Relaxed structures: I41/amd Mo2N(100) on P-6m2 MoP(10-11)

2 cells of Mo2N(100) on 5 of MoP(10-11), with [010] along [10-1-2]; the film is strained by +2.0% and −0.5% in the plane and −0.5% along its normal. The learned potential PET-MAD placed the film on the substrate, for up to three pairs of terminations. DFT then relaxed up to 6 Å on each side of the interface, with the rest of the substrate held and the rest of the film rigid, and the same atoms of each slab alone.

The interface (78 Mo, 24 N and 30 P atoms), relaxed in r2SCAN+rVV10:
132
Lattice="0 8.4695 0 -8.073 4.2347 0 0 0 38.4" pbc="T T F"
P -0.002 1.174 7.315
P -4.846 5.409 7.315
P -1.617 5.409 7.315
P -6.461 9.643 7.315
P -3.232 9.643 7.315
Mo -6.46 3.618 7.825
Mo -3.231 3.618 7.825
Mo -0.002 3.618 7.825
Mo -4.846 7.853 7.825
Mo -1.617 7.853 7.825
P -4.847 2.971 9.455
P -1.617 2.971 9.455
P -6.461 7.205 9.455
P -3.232 7.205 9.455
P -0.003 7.205 9.455
Mo -0.002 1.138 9.816
Mo -4.846 5.373 9.816
Mo -1.617 5.373 9.816
Mo -6.46 9.608 9.816
Mo -3.231 9.608 9.816
P -6.461 4.771 11.548
P -3.232 4.771 11.548
P -0.003 4.771 11.548
P -4.847 9.005 11.548
P -1.617 9.005 11.548
Mo -4.845 2.959 11.905
Mo -1.616 2.959 11.905
Mo -6.46 7.194 11.905
Mo -3.23 7.194 11.905
Mo -0.001 7.194 11.905
P -3.234 2.381 13.68
P -0.002 2.377 13.656
P -4.842 6.616 13.665
P -1.623 6.623 13.652
P -6.461 10.854 13.657
Mo -6.454 4.802 13.999
Mo -3.235 4.798 13.992
Mo -0.013 4.816 13.982
Mo -4.844 9.038 13.991
Mo -1.63 9.039 14.003
P -1.629 4.205 15.71
P -6.464 8.437 15.686
P -0.015 8.454 15.741
P -4.83 4.211 15.757
P -3.249 8.461 15.767
Mo -0.012 2.397 16.067
Mo -4.855 6.631 16.1
Mo -1.637 6.64 16.102
Mo -6.453 10.89 16.107
Mo -3.225 2.409 16.151
P -6.489 6.025 17.914
P -0.004 6.09 17.863
P -4.909 10.258 17.941
P -3.156 6.023 17.992
Mo -6.619 8.409 18.032
Mo -1.45 4.195 18.093
Mo -0.013 0.017 18.153
P -1.617 1.774 18.174
Mo -4.775 4.273 18.206
Mo -3.296 8.473 18.235
Mo -0.067 2.272 20.195
N -4.325 4.266 20.339
Mo -0.204 6.34 20.274
Mo -1.747 8.55 20.326
Mo -6.412 4.302 20.439
Mo -4.016 6.414 20.368
N -3.878 8.501 20.352
Mo -4.154 10.619 20.413
Mo -2.275 4.343 20.458
N -6.108 6.416 20.549
N -6.254 10.656 20.516
Mo -6.017 8.548 20.563
Mo -2.185 2.186 22.391
N -0.077 2.21 22.363
Mo -2.151 6.424 22.401
N -2.016 8.552 22.423
Mo -4.099 4.285 22.494
N -1.951 4.303 22.496
Mo -6.019 6.436 22.544
N -0.029 6.397 22.463
Mo -7.914 8.53 22.51
Mo -4.106 8.542 22.508
Mo -5.961 10.647 22.513
Mo -8.002 4.296 22.572
Mo -3.951 2.176 24.596
Mo -0.046 2.196 24.564
Mo -6.224 4.29 24.613
N -4.097 4.299 24.598
Mo -1.988 4.268 24.58
Mo -3.894 6.42 24.604
Mo -0.126 6.423 24.597
Mo -6.141 8.534 24.593
N -4.005 8.526 24.606
Mo -1.909 8.533 24.594
N -6.088 10.656 24.644
N -6.011 6.405 24.674
Mo -0.032 0.06 26.726
Mo -1.968 2.183 26.727
Mo -4.206 4.3 26.691
N -2.117 4.302 26.742
Mo -0.032 4.295 26.726
N -7.962 6.41 26.741
Mo -5.868 6.409 26.69
Mo -1.968 6.418 26.727
Mo -4.206 8.535 26.691
N -2.117 8.537 26.742
N -7.962 10.645 26.741
Mo -5.868 10.643 26.69
Mo -3.812 2.177 28.817
Mo -6.264 4.296 28.816
N -4.099 4.294 28.777
N -5.98 6.414 28.778
Mo -3.812 6.412 28.817
Mo -6.264 8.531 28.816
N -4.099 8.528 28.777
N -5.98 10.649 28.778
Mo -0.054 2.18 28.89
Mo -1.95 4.292 28.893
Mo -0.054 6.414 28.89
Mo -1.95 8.526 28.893
Mo -0.05 0.064 30.846
Mo -1.942 2.181 30.847
Mo -4.185 4.299 30.765
Mo -0.05 4.299 30.846
Mo -5.885 6.414 30.766
Mo -1.942 6.416 30.847
Mo -4.185 8.533 30.765
Mo -5.885 10.649 30.766
N -2.168 4.296 31.119
N -7.903 6.413 31.116
N -2.168 8.531 31.119
N -7.903 10.648 31.116

The strained slab of I41/amd Mo2N(100) alone (48 Mo and 24 N atoms), relaxed in r2SCAN+rVV10:
72
Lattice="0 8.4695 0 -8.073 4.2347 0 0 0 24" pbc="T T F"
N -3.86 4.189 6.597
N -6.161 6.332 6.597
N -3.859 8.423 6.597
N -6.161 10.567 6.597
Mo -0.149 2.078 6.827
Mo -1.799 4.209 6.827
Mo -0.148 6.312 6.827
Mo -1.799 8.444 6.827
Mo -5.975 4.206 6.865
Mo -4.045 6.315 6.864
Mo -5.974 8.441 6.865
Mo -4.045 10.55 6.864
N -0.014 2.092 8.808
Mo -4.046 4.19 8.829
N -1.933 4.195 8.808
Mo -5.974 6.332 8.828
N -0.015 6.327 8.808
Mo -4.045 8.425 8.829
N -1.932 8.43 8.808
Mo -5.975 10.566 8.829
Mo -2.159 2.076 8.885
Mo -7.86 4.211 8.885
Mo -2.16 6.311 8.885
Mo -7.861 8.445 8.886
N -4.037 4.211 10.944
N -5.985 6.311 10.944
N -4.037 8.446 10.944
N -5.984 10.545 10.945
Mo -3.866 2.094 10.98
Mo -0.017 2.084 10.968
Mo -6.155 4.193 10.981
Mo -1.93 4.203 10.968
Mo -3.866 6.329 10.98
Mo -0.017 6.319 10.968
Mo -6.155 8.428 10.981
Mo -1.931 8.438 10.968
Mo -4.179 4.206 13.037
Mo -5.841 6.314 13.036
Mo -4.179 8.441 13.037
Mo -5.841 10.549 13.036
Mo -1.941 2.089 13.073
N -2.09 4.208 13.088
Mo -0.005 4.201 13.072
N -7.935 6.316 13.087
Mo -1.941 6.324 13.073
N -2.09 8.443 13.088
Mo -0.005 8.436 13.072
N -7.935 10.55 13.087
N -4.072 4.2 15.123
N -5.953 6.32 15.124
N -4.072 8.434 15.123
N -5.953 10.555 15.124
Mo -3.785 2.083 15.163
Mo -0.027 2.086 15.236
Mo -6.237 4.202 15.162
Mo -1.923 4.198 15.239
Mo -3.785 6.318 15.163
Mo -0.027 6.32 15.236
Mo -6.237 8.437 15.162
Mo -1.923 8.432 15.239
Mo -4.158 4.205 17.112
Mo -5.858 6.32 17.112
Mo -4.158 8.439 17.112
Mo -5.858 10.555 17.112
Mo -1.915 2.087 17.194
Mo -0.023 4.205 17.192
Mo -1.915 6.322 17.194
Mo -0.023 8.44 17.192
N -2.141 4.202 17.465
N -7.876 6.319 17.462
N -2.141 8.437 17.465
N -7.876 10.554 17.462
